Relaxed structures: amorphous SiO2/HfO2 with an oxide layer of 75% P and 25% Tl

Each slab has the added oxide between SiO2 below and HfO2 above. Learned potentials melted, quenched and relaxed it. DFT then relaxed only its middle, for up to 12 steps.

A slab (Hf24O112P6Si24Tl2), relaxed in r2SCAN:
168
Lattice="10.5 0 0 0 10.5 0 0 0 30" pbc="T T F"
O 1.223 1.496 5.3
O 0.797 4.043 5.293
O 8.543 4.627 5.269
O 10.306 6.548 5.291
O 5.775 4.204 5.53
O 3.434 2.932 5.585
O 0.224 9.252 5.629
Si 10.056 5 5.774
Si 1.808 2.898 5.909
Si 1.114 0.074 6.082
Si 7.151 4.893 6.093
O 6.842 6.506 6.125
O 2.092 7.518 6.121
O 2.669 10.062 6.135
Si 0.482 7.724 6.173
O 4.549 8.046 6.431
Si 4.738 3.371 6.487
Si 3.081 8.616 6.769
Si 5.918 7.465 7.062
O 5.706 2.26 7.258
O 0.391 0.531 7.45
O 10.038 4.964 7.405
O 1.788 3.089 7.547
O 7.397 4.171 7.54
O 6.677 8.809 7.544
O 8.363 1.619 7.635
O 4.088 4.281 7.684
O 0.072 7.45 7.749
Si 7.131 2.637 8.024
Si 9.507 0.617 8.257
O 2.691 8.867 8.334
Si 2.647 4.184 8.419
O 1.87 5.605 8.409
Si 0.286 5.98 8.429
O 5.611 6.534 8.355
O 8.942 9.605 8.362
Si 7.537 9.067 8.89
Si 3.09 9.841 9.617
O 2.391 0.814 9.748
O 7.236 2.478 9.667
O 4.666 10.276 9.697
O 9.677 1.15 9.764
Si 6.111 6.668 9.848
O 7.379 7.699 9.787
O 2.495 3.585 9.882
O 10.256 5.933 9.985
O 7.112 10.19 9.999
O 9.469 3.569 10.388
Si 8.661 2.183 10.476
O 6.593 5.286 10.483
Si 2.664 2.167 10.623
O 4.719 7.047 10.57
O 2.867 8.921 10.949
Si 5.785 10.316 10.903
O 4.176 2.385 11.15
Si 9.839 4.902 11.186
Si 4.121 8.121 11.595
O 1.644 2.149 11.857
O 5.375 9.105 11.893
O 5.988 0.98 12.008
O 8.468 1.786 12.036
Si 6.939 5.055 12.05
O 8.55 5.289 12.126
Si 5.292 2.388 12.302
O 0.54 4.546 12.254
O 6.376 3.572 12.374
O 10.088 10.445 12.707
Si 0.995 3.139 12.939
O 6.153 6.13 12.98
O 3.743 7.387 12.965
P 9.346 1.098 13.194
O 3.912 4.83 13.279
O 10.262 2.371 13.638
O 4.454 2.457 13.75
Si 4.682 6.259 13.67
O 2.127 3.352 14.116
P 3.631 3.68 14.295
O 8.451 0.942 14.427
Tl 9.628 6.61 14.904
O 1.291 8.576 14.995
O 4.66 6.561 15.213
Tl 3.765 9.367 15.22
O 4 4.054 15.681
O 7.582 5.15 15.74
O 0.242 0.177 15.995
O 0.727 4.973 16.089
P 0.814 9.258 16.244
Hf 9.064 1.241 16.419
O 7.613 2.705 16.455
P 7.501 4.197 16.884
O 10.136 2.863 17.037
Hf 4.443 5.691 17.034
O 10.212 8.43 16.992
P 0.801 3.918 17.119
O 2.097 3.122 17.231
O 2.072 9.42 17.174
O 6.053 4.287 17.56
O 5.721 7.217 17.586
O 3.095 6.862 17.788
O 8.713 0.171 18.021
O 8.432 4.501 18.075
O 0.662 4.472 18.65
O 3.951 4.502 18.847
O 4.532 9.178 18.773
O 4.146 1.828 18.924
P 5.701 8.086 18.85
Hf 9.272 8.726 18.864
Hf 2.465 8.43 18.969
O 7.097 8.7 18.951
O 0.615 1.964 19.164
O 7.502 2.265 19.192
O 0.66 9.441 19.237
Hf 2.431 2.916 19.302
Hf 9.364 3.074 19.336
Hf 5.678 3.117 19.36
O 9.891 6.998 19.602
O 5.262 7.161 20.01
O 2.24 6.842 20.276
Hf 0.52 5.694 20.442
Hf 4.237 0.354 20.5
Hf 0.583 0.489 20.519
Hf 7.541 0.56 20.515
Hf 3.984 5.675 20.529
O 2.425 1.494 20.758
O 9.312 1.584 20.802
O 5.793 1.68 20.835
O 2.641 9.487 20.784
O 9.141 9.594 20.763
O 2.313 4.311 20.874
O 9.586 4.303 20.856
O 5.577 4.379 20.869
O 5.894 9.725 20.98
O 0.585 0.269 22.574
O 4.092 0.266 22.569
O 7.597 0.266 22.569
O 0.595 5.521 22.583
O 4.101 5.521 22.575
O 7.596 5.519 22.578
O 0.592 2.995 22.772
O 4.096 2.992 22.76
O 7.595 2.991 22.769
O 0.591 8.241 22.775
O 4.091 8.24 22.768
O 7.595 8.238 22.771
Hf 2.346 4.111 23.059
Hf 5.846 4.11 23.057
Hf 9.343 4.111 23.065
Hf 2.341 9.358 23.058
Hf 5.844 9.354 23.052
Hf 9.341 9.358 23.059
Hf 0.591 1.523 24.159
Hf 4.094 1.523 24.151
Hf 7.592 1.518 24.155
Hf 0.593 6.774 24.169
Hf 4.094 6.772 24.162
Hf 7.593 6.771 24.165
O 2.341 0.231 24.526
O 5.844 0.227 24.521
O 9.339 0.228 24.532
O 2.352 5.479 24.533
O 5.844 5.476 24.535
O 9.342 5.478 24.54
O 2.346 2.671 24.581
O 5.84 2.668 24.582
O 9.341 2.67 24.589
O 2.343 7.922 24.589
O 5.843 7.92 24.585
O 9.341 7.922 24.593

A slab (Hf24O112P6Si24Tl2), relaxed in r2SCAN:
168
Lattice="10.5 0 0 0 10.5 0 0 0 30" pbc="T T F"
O 5.078 5.465 5.231
O 4.267 8.167 5.177
O 4.216 2.88 5.306
O 3.462 0.288 5.42
O 9.48 2.924 5.617
O 1.594 2.156 5.699
O 6.843 3.628 5.67
O 1.657 8.867 5.816
Si 5.261 3.991 5.931
Si 5.203 6.975 5.856
Si 3.259 9.254 5.927
Si 3.172 1.799 5.976
O 6.788 7.422 5.959
O 10.28 0.239 6.053
O 8.656 5.58 6.14
Si 0.085 1.847 6.249
Si 8.335 3.964 6.244
O 9.494 8.159 6.189
Si 0.212 9.227 6.54
Si 8.275 7.118 6.62
O 4.516 6.729 7.296
O 4.916 3.97 7.543
O 3.715 9.208 7.498
O 3.427 1.845 7.587
O 0.013 2.103 7.85
O 8.313 3.641 7.825
O 8.092 7.309 8.241
O 0.502 9.185 8.158
Si 3.869 7.798 8.296
Si 4.4 2.756 8.516
Si 9.313 2.744 8.718
O 2.362 7.375 8.724
O 5.733 1.923 8.911
O 10.443 6.695 9.105
Si 0.951 7.954 9.244
Si 8.865 6.683 9.483
O 8.805 1.5 9.643
O 4.779 8.158 9.56
O 10.232 3.675 9.673
Tl 2.671 0.243 9.831
O 3.618 3.228 9.819
O 8.123 5.296 9.833
Si 5.879 2.289 10.601
O 3.416 6.305 10.665
O 8.7 7.636 10.753
O 6.244 3.86 10.874
Si 4.689 7.265 10.912
O 1.079 8.396 10.862
O 6.021 6.419 11.034
Si 0.417 3.335 11.09
Si 7.069 5.211 11.07
O 1.729 2.354 11.209
Si 8.653 1.4 11.287
O 7.072 1.61 11.407
O 4.577 1.781 11.473
O 1.01 4.812 11.454
Si 3.282 2.785 11.698
Si 2.47 5.499 11.714
O 9.703 2.527 11.872
O 8.782 0.006 12.11
O 3.472 4.339 12.135
O 4.526 8.304 12.118
Si 8.639 7.133 12.303
O 8.016 5.612 12.36
Si 1.057 7.895 12.491
O 2.106 6.698 12.711
O 10.132 7.27 12.868
O 7.717 8.205 12.999
O 6.182 10.174 13.089
Si 7.786 9.809 13.247
O 3.031 2.317 13.368
Si 5.062 9.076 13.435
O 1.464 9.022 13.628
O 3.74 9.736 14.114
O 5.606 7.967 14.482
P 3.221 3.14 14.665
O 4.434 4.091 14.674
O 8.276 10.063 14.712
P 2.559 8.949 14.811
O 2.079 4.168 14.97
O 2.902 7.473 14.982
O 3.315 2.131 15.817
Hf 3.251 5.627 15.924
P 5.708 7.781 16.04
O 2.254 9.626 16.109
O 10.149 8.269 16.211
Tl 6.447 3.622 16.268
O 5.199 6.364 16.294
O 7.152 7.955 16.421
O 9.742 0.785 16.46
Hf 8.612 9.468 16.585
O 4.754 8.769 16.691
O 6.953 0.173 17.224
O 1.095 2.279 17.386
O 3.975 4.405 17.403
O 9.74 5.523 17.441
O 2.117 6.292 17.418
P 10.209 1.717 17.533
O 9.257 3.023 17.492
Hf 3.13 2.484 17.836
Hf 0.296 7.351 17.785
O 5.149 1.84 17.959
Hf 3.419 9.344 18.146
P 9.279 4.396 18.328
P 6.099 0.667 18.393
O 9.006 8.463 18.547
O 1.539 8.745 18.634
O 7.813 4.536 18.742
O 2.7 0.725 18.842
O 9.962 0.998 18.875
O 5.19 10.076 18.962
O 2.401 3.902 19.185
Hf 3.624 5.586 19.177
O 3.641 7.643 19.306
O 7.089 1.207 19.429
O 10.145 4.232 19.55
O 0.211 6.939 19.942
O 5.287 4.994 20.023
Hf 9.12 8.088 20.476
Hf 8.763 1.09 20.58
Hf 1.875 7.941 20.6
Hf 1.584 0.656 20.67
Hf 7.072 4.6 20.684
Hf 1.231 3.857 20.816
O 0.257 9.483 20.816
O 0.113 2.114 20.978
O 2.515 5.909 20.966
O 8.121 6.242 21.091
O 2.609 2.453 21.209
O 8.001 2.831 21.185
O 2.845 9.65 21.17
O 8.195 9.74 21.154
O 1.519 0.871 22.815
O 6.769 0.868 22.816
O 1.519 4.369 22.817
O 6.766 4.371 22.817
O 1.519 7.87 22.814
O 6.769 7.866 22.814
O 4.047 0.871 23.016
O 9.299 0.867 23.015
O 4.047 4.373 23.015
O 9.297 4.365 23.016
O 4.048 7.871 23.013
O 9.297 7.868 23.013
Hf 2.936 2.621 23.3
Hf 8.186 2.616 23.301
Hf 2.936 6.122 23.3
Hf 8.186 6.117 23.3
Hf 2.936 9.62 23.3
Hf 8.187 9.619 23.3
Hf 0.275 0.866 24.403
Hf 5.522 0.869 24.402
Hf 0.273 4.365 24.403
Hf 5.521 4.37 24.404
Hf 0.272 7.866 24.401
Hf 5.524 7.869 24.402
O 1.57 2.618 24.773
O 4.376 2.622 24.828
O 6.817 2.618 24.772
O 9.629 2.616 24.828
O 1.57 6.12 24.774
O 4.379 6.123 24.827
O 6.821 6.121 24.774
O 9.63 6.117 24.825
O 1.57 9.618 24.773
O 4.378 9.619 24.827
O 6.819 9.621 24.772
O 9.629 9.617 24.827

A slab (Hf24O112P6Si24Tl2), relaxed in r2SCAN:
168
Lattice="10.5 0 0 0 10.5 0 0 0 30" pbc="T T F"
O 6.141 0.869 5.17
O 5.346 5.989 5.349
O 4.824 8.987 5.291
O 6.362 3.542 5.397
O 8.602 1.873 5.457
O 3.577 0.885 5.791
Si 7.016 2.098 5.797
Si 4.957 0.007 5.898
O 0.947 1.643 5.931
O 10.083 3.88 5.92
O 1.465 5.712 6.025
O 9.335 6.486 5.981
Si 5.143 7.518 5.958
Si 9.977 2.309 6.266
Si 5.979 4.816 6.327
O 6.708 7.78 6.439
Si 10.425 5.354 6.477
Si 2.174 0.802 6.611
O 1.809 9.721 6.583
O 3.753 7.246 6.822
Si 7.979 6.825 6.857
O 7.331 5.355 7.046
Si 2.366 6.455 7.175
O 6.782 2.084 7.41
O 5.356 10.391 7.496
O 5.014 4.557 7.607
O 1.222 7.476 7.721
O 9.706 1.882 7.813
Si 1.21 9.049 7.931
O 10.347 5.186 8.092
O 2.41 1.189 8.207
O 8.545 7.534 8.176
O 10.334 9.829 8.206
Si 6.513 0.741 8.267
O 2.702 5.34 8.303
O 7.905 10.429 8.286
Si 9.359 0.531 8.647
Si 4.13 4.897 8.924
O 2.176 9.282 9.2
Si 2.496 0.309 9.6
Si 10.35 5.282 9.685
O 6.195 1.173 9.771
O 4.083 3.563 9.844
Si 8.444 7.4 9.757
O 4.541 6.112 9.964
O 9.378 0.939 10.217
O 8.881 5.869 10.154
O 3.899 0.242 10.325
O 0.258 3.844 10.323
O 0.921 6.321 10.345
O 6.978 7.85 10.262
O 9.493 8.431 10.45
O 1.403 0.808 10.667
Si 5.267 0.706 11.003
Si 10.477 0.906 11.4
Si 4.063 3.361 11.472
Si 4.352 6.262 11.597
Si 6.571 8.409 11.739
O 5.995 9.931 11.717
O 2.494 3.163 11.836
Si 0.933 3.561 11.785
O 4.929 2.043 11.878
Si 1.233 6.45 11.935
O 2.833 6.708 12.044
Si 9.584 8.628 12.057
O 4.601 4.74 12.157
O 5.429 7.334 12.214
O 0.087 2.26 12.328
O 10.109 10.14 12.366
O 0.804 4.986 12.601
O 0.206 7.556 12.596
O 8.021 8.387 12.581
O 3.102 9.761 13.432
O 7.295 3.091 13.692
Tl 8.599 5.425 14.146
O 5.388 9.901 14.544
P 3.786 9.626 14.722
O 7.302 0.832 14.831
P 6.767 2.369 14.854
Tl 0.78 0.876 15.141
O 5.293 2.36 15.18
O 3.833 8.241 15.371
P 6.5 10.204 15.632
O 3.296 0.15 15.782
O 7.371 9.029 15.91
O 2.535 2.791 16.001
O 3.435 5.243 15.993
O 7.438 2.929 16.19
O 9.287 6.275 16.426
O 1.452 7.992 16.683
P 2.849 4.073 16.815
O 6.05 6.748 16.772
Hf 4.131 6.943 16.829
O 5.852 0.325 16.85
Hf 4.174 1.634 16.896
O 9.694 3.394 16.984
O 8.85 1.022 17.124
P 8.504 2.494 17.283
Hf 7.864 7.334 17.317
O 1.624 4.638 17.515
O 9.579 8.808 17.489
O 3.969 3.557 17.744
P 0.533 8.259 17.802
Hf 10.175 5.123 18.007
O 7.846 2.806 18.601
O 8.287 5.748 18.622
O 3.846 0.938 18.667
O 3.874 7.385 18.689
O 0.361 7.036 18.789
O 0.929 9.345 18.848
Hf 9.541 0.035 18.914
O 0.276 1.479 19.1
O 7.428 8.02 19.27
O 7.648 0.392 19.708
O 10.484 4.325 19.797
O 6.908 4.312 20.549
Hf 7.593 6.097 20.462
Hf 3.842 0.584 20.567
Hf 7.346 2.436 20.599
Hf 0.509 2.667 20.649
Hf 3.967 7.865 20.619
O 5.271 9.52 20.646
Hf 0.615 8.149 20.718
O 2.635 9.422 20.728
O 9.492 9.438 20.652
Hf 7.266 9.264 20.78
O 5.638 1.598 21.174
O 2.276 1.751 21.168
O 9.229 1.931 21.224
O 9.345 6.84 21.197
O 2.203 6.924 21.175
O 5.843 6.969 21.158
O 0.502 2.971 22.827
O 3.995 2.973 22.825
O 7.503 2.97 22.824
O 0.5 8.22 22.822
O 3.995 8.222 22.822
O 7.503 8.22 22.82
O 0.505 0.444 23.017
O 4.003 0.448 23.016
O 7.505 0.445 23.018
O 0.506 5.692 23.018
O 4.003 5.696 23.017
O 7.505 5.694 23.012
Hf 2.253 1.565 23.31
Hf 5.755 1.562 23.308
Hf 9.255 1.562 23.31
Hf 2.253 6.813 23.308
Hf 5.755 6.812 23.303
Hf 9.256 6.811 23.305
Hf 0.505 4.227 24.411
Hf 4.003 4.23 24.408
Hf 7.506 4.228 24.405
Hf 0.504 9.475 24.407
Hf 4.003 9.479 24.406
Hf 7.504 9.475 24.405
O 2.255 0.128 24.836
O 5.754 0.126 24.835
O 9.255 0.125 24.837
O 2.253 2.937 24.782
O 5.753 2.938 24.776
O 9.255 2.935 24.78
O 2.256 5.379 24.838
O 5.757 5.378 24.832
O 9.253 5.377 24.834
O 2.251 8.187 24.778
O 5.754 8.186 24.771
O 9.253 8.184 24.774

A slab (Hf24O112P6Si24Tl2), relaxed in r2SCAN:
168
Lattice="10.5 0 0 0 10.5 0 0 0 30" pbc="T T F"
O 1.266 4.502 5.184
O 0.423 7.21 5.293
O 9.204 5.132 5.361
O 2.024 1.841 5.51
O 6.231 4.824 5.549
O 7.524 7.031 5.618
O 1.295 9.807 5.577
Si 0.225 5.643 5.749
O 9.134 9.117 5.732
O 6.347 9.361 5.699
O 3.734 3.728 5.893
Si 2.143 3.384 6.013
Si 7.704 5.474 5.956
Si 0.193 8.676 6.018
O 3.873 10.435 6.101
Si 2.305 0.413 6.243
Si 7.675 8.526 6.179
Si 4.957 4.532 6.578
Si 5.14 9.681 6.774
O 4.251 5.845 7.216
O 0.579 5.734 7.343
O 7.866 5.01 7.504
O 4.654 8.32 7.514
O 1.551 3.405 7.555
O 0.396 8.59 7.609
O 2.048 0.667 7.827
O 5.615 3.677 7.794
O 7.579 8.41 7.805
O 5.914 10.472 7.976
O 7.849 2.363 8.243
Si 7.139 3.821 8.323
Si 4.088 7.032 8.303
Si 1.022 4.642 8.467
O 2.556 7.418 8.654
Si 7.001 9.549 8.799
Si 1.189 8.236 8.957
O 8.201 0.024 9.208
Si 2.267 0.457 9.398
O 10.231 4.696 9.478
O 3.867 0.371 9.628
Si 7.743 1.508 9.624
O 2.234 4.892 9.579
O 4.943 6.663 9.643
O 0.093 7.37 9.775
O 1.564 9.552 9.807
O 7.22 4.193 9.881
O 6.482 8.933 10.185
O 6.228 1.54 10.301
O 1.612 1.644 10.276
Si 10.152 6.003 10.496
O 8.885 1.949 10.635
Si 4.739 1.052 10.823
O 8.651 6.068 11.084
Si 2.233 5.154 11.211
Si 7.582 4.85 11.3
Si 5.002 6.464 11.267
O 3.752 2.066 11.546
O 0.805 5.802 11.626
O 3.49 6.059 11.675
Si 6.096 9.163 11.735
Si 2.002 2.265 11.752
O 6.132 5.403 11.778
O 5.045 10.365 11.899
Si 9.274 2.452 12.098
O 2.377 3.841 12.12
O 5.366 7.789 12.122
O 0.344 2.625 12.21
O 8.308 3.788 12.315
O 7.357 9.566 12.697
O 1.978 1.002 12.956
O 8.776 1.335 13.194
Si 7.75 0.237 13.748
O 2.979 9.424 13.887
O 6.397 1.132 14.116
P 2.665 0.433 14.154
O 3.967 1.259 14.372
O 1.873 7.188 14.456
Tl 2.714 4.646 14.812
P 2.958 8.096 14.841
O 4.387 7.59 14.883
P 5.331 1.079 15.25
O 8.268 10.147 15.151
O 1.835 0.522 15.415
O 7.912 5.687 15.421
Tl 8.182 3.24 15.825
O 5.265 10.173 15.817
O 5.435 2.218 16.177
O 0.967 3.022 16.342
O 2.818 8.711 16.321
O 9.375 7.627 16.375
P 8.194 6.662 16.485
O 7.027 7.775 16.647
Hf 5.051 8.29 16.785
Hf 8.502 9.446 16.969
Hf 1.672 10.163 17.257
O 10.329 9.967 17.412
O 4.392 6.71 17.681
P 1.067 2.95 17.808
O 7.72 0.741 17.903
O 8.302 5.947 17.895
O 1.693 1.479 18.272
O 10.203 3.151 18.529
O 2.066 3.913 18.467
O 5.27 9.301 18.473
O 8.422 8.657 18.933
O 5.491 4.455 19.036
O 2.231 9.486 19.11
P 7.607 1.378 19.273
O 7.618 2.931 19.45
Hf 4.635 6.234 19.526
Hf 8.35 6.628 19.734
O 2.428 6.205 19.828
O 6.224 1.091 19.942
O 6.451 7.195 20.028
O 8.934 1.06 20.065
Hf 2.306 0.874 20.311
O 3.635 2.444 20.255
Hf 5.501 3.178 20.406
O 10.267 7.599 20.366
Hf 5.602 9.255 20.385
Hf 9.579 3.296 20.499
Hf 2.251 4.155 20.462
Hf 9.368 9.441 20.519
Hf 2.034 8.018 20.552
O 0.967 2.355 20.719
O 4.049 7.886 20.676
O 8.103 4.96 20.86
O 0.4 4.793 21.001
O 4.152 4.788 21.094
O 7.498 9.717 21.135
O 0.752 10.096 21.054
O 3.968 10.39 21.066
O 2.316 3.577 22.662
O 5.819 3.569 22.665
O 9.316 3.572 22.662
O 2.311 8.823 22.662
O 5.817 8.82 22.667
O 9.307 8.823 22.665
O 2.314 6.1 22.848
O 2.316 0.847 22.863
O 5.816 0.844 22.87
O 9.314 0.848 22.866
O 5.813 6.094 22.855
O 9.311 6.097 22.852
Hf 0.562 4.982 23.14
Hf 4.062 4.98 23.145
Hf 7.563 4.978 23.145
Hf 0.563 10.233 23.151
Hf 4.064 10.233 23.158
Hf 7.565 10.23 23.159
Hf 2.316 2.319 24.248
Hf 9.318 2.318 24.25
Hf 2.312 7.563 24.241
Hf 5.814 7.561 24.246
Hf 9.312 7.562 24.244
Hf 5.818 2.315 24.252
O 0.565 3.608 24.613
O 4.063 3.607 24.617
O 7.568 3.606 24.62
O 7.562 8.85 24.625
O 0.559 8.852 24.616
O 4.059 8.851 24.62
O 0.567 1.167 24.679
O 4.065 1.167 24.684
O 7.567 1.165 24.686
O 0.564 6.412 24.668
O 4.061 6.412 24.672
O 7.563 6.41 24.672

A slab (Hf24O112P6Si24Tl2), relaxed in r2SCAN:
168
Lattice="10.5 0 0 0 10.5 0 0 0 30" pbc="T T F"
O 4.432 2.27 5.146
O 1.666 3.479 5.263
O 6.175 0.134 5.431
O 9.395 3.806 5.49
O 7.003 2.709 5.564
O 8.606 9.774 5.815
Si 5.783 1.675 5.873
Si 3.135 2.977 5.879
O 7.207 5.324 6.106
O 6.801 7.912 6.088
O 0.163 8.031 6.138
Si 0.353 3.848 6.214
Si 7.929 3.869 6.217
Si 7.053 9.508 6.258
O 0.58 0.2 6.372
O 3.737 4.37 6.444
O 2.503 6.864 6.591
Si 10.016 9.482 6.554
O 0.433 5.36 6.831
O 2.725 1.775 6.885
Si 6.63 6.561 6.993
Si 0.928 6.899 7.044
Si 3.577 5.791 7.19
O 5.041 6.431 7.282
Si 1.262 1.297 7.374
O 0.365 2.667 7.361
O 5.627 1.62 7.508
O 8.175 3.65 7.803
O 6.676 9.743 7.831
O 9.646 9.429 8.123
O 7.392 6.573 8.438
Si 6.426 0.661 8.565
O 2.892 5.455 8.621
O 0.65 7.372 8.599
O 1.536 0.612 8.803
O 7.923 1.244 8.828
Si 7.996 2.831 9.168
Si 10.24 8.492 9.319
O 5.45 0.363 9.781
O 6.566 3.214 9.818
Si 7.557 7.131 9.946
O 8.965 7.922 10.118
O 9.305 2.982 10.171
Si 1.419 0.182 10.313
Si 3.247 5.605 10.269
O 0.76 9.206 10.375
O 6.332 8.011 10.507
O 3.879 7.072 10.677
O 2.915 0.439 10.761
O 4.373 4.463 10.752
O 7.602 5.797 10.815
O 0.225 1.049 11.024
O 1.78 5.461 11.03
Si 4.495 0.486 11.082
Si 5.624 3.436 11.14
P 10.021 2.358 11.431
Si 5.04 7.94 11.507
O 4.959 1.994 11.599
O 0.726 3.277 11.749
O 4.711 9.533 11.824
Si 0.703 4.89 12.14
O 6.726 3.972 12.243
O 9.58 5.115 12.188
Si 7.901 5.194 12.277
O 9.072 2.134 12.544
O 5.263 7.27 12.948
O 2.859 0.747 13.219
O 1.293 5.286 13.588
O 7.544 6.041 13.573
O 2.481 3.174 13.963
P 3.141 1.79 14.21
O 4.672 2.09 14.338
Tl 2.81 8.554 14.281
Si 2.44 4.723 14.648
O 3.758 5.643 14.564
Hf 5.853 6.279 14.643
Tl 8.656 1.117 14.744
O 6.15 4.301 15.178
O 2.639 1.238 15.602
Si 5.185 3.112 15.551
O 0.239 2.398 15.813
O 5.113 7.931 15.76
O 3.797 3.587 16.147
O 1.627 4.735 16.115
O 7.392 6.881 16.226
Si 1.323 1.427 16.54
O 5.906 1.949 16.474
O 0.624 0.028 16.912
O 9.384 5.537 16.889
O 3.38 9.312 16.909
P 4.746 8.757 16.988
O 5.873 10.003 16.974
Hf 10.452 3.91 17.187
P 8.508 6.784 17.215
O 9.431 8.043 17.296
P 5.82 0.94 17.63
Hf 2.946 4.381 17.769
O 1.828 2.33 17.859
O 9.499 2.539 18.195
O 4.916 4.179 18.272
O 2.711 6.239 18.288
O 5.08 7.999 18.296
Hf 10.454 9.448 18.406
O 4.568 1.004 18.499
O 7.02 1.24 18.475
O 8.041 6.582 18.678
O 0.962 4.368 18.952
O 1.195 8.146 19.38
O 8.925 10.329 19.375
O 1.219 0.27 19.601
Hf 8.456 2.129 19.784
P 4.819 4.244 19.81
Hf 1.673 6.183 19.948
Hf 1.515 2.235 19.98
O 3.201 4.189 19.996
O 8.085 3.984 20.186
O 5.368 5.612 20.203
Hf 5.027 7.828 20.278
O 6.199 9.514 20.308
O 5.407 2.985 20.39
Hf 5.023 0.744 20.527
Hf 8.347 5.845 20.528
O 3.741 9.524 20.618
O 10.239 6.311 20.83
O 10.258 2.073 20.958
Hf 1.689 9.366 20.965
O 7.052 1.179 21.129
O 3.114 1.619 21.052
O 3.107 7.125 21.069
O 7.03 7.358 21.127
Hf 8.17 9.608 21.055
O 10.15 9.101 21.262
O 1.52 0.33 22.738
O 5.022 0.334 22.738
O 8.528 0.329 22.739
O 1.519 5.579 22.739
O 5.018 5.582 22.737
O 8.528 5.581 22.739
O 1.52 2.858 22.934
O 5.017 2.861 22.931
O 8.518 2.858 22.936
O 1.516 8.108 22.938
O 5.016 8.109 22.934
O 8.514 8.107 22.937
Hf 3.268 1.746 23.222
Hf 6.766 1.748 23.223
Hf 10.269 1.745 23.222
Hf 3.266 6.997 23.224
Hf 6.765 6.996 23.225
Hf 10.266 6.995 23.225
Hf 1.52 4.331 24.323
Hf 5.017 4.332 24.322
Hf 8.521 4.331 24.323
Hf 1.518 9.582 24.324
Hf 5.017 9.582 24.323
Hf 8.518 9.581 24.324
O 3.267 0.377 24.694
O 6.769 0.376 24.693
O 10.269 0.375 24.696
O 3.269 3.186 24.748
O 6.765 3.186 24.747
O 10.269 3.185 24.746
O 3.267 5.627 24.696
O 6.769 5.625 24.694
O 10.27 5.626 24.698
O 3.268 8.437 24.749
O 10.265 8.435 24.748
O 6.763 8.435 24.751
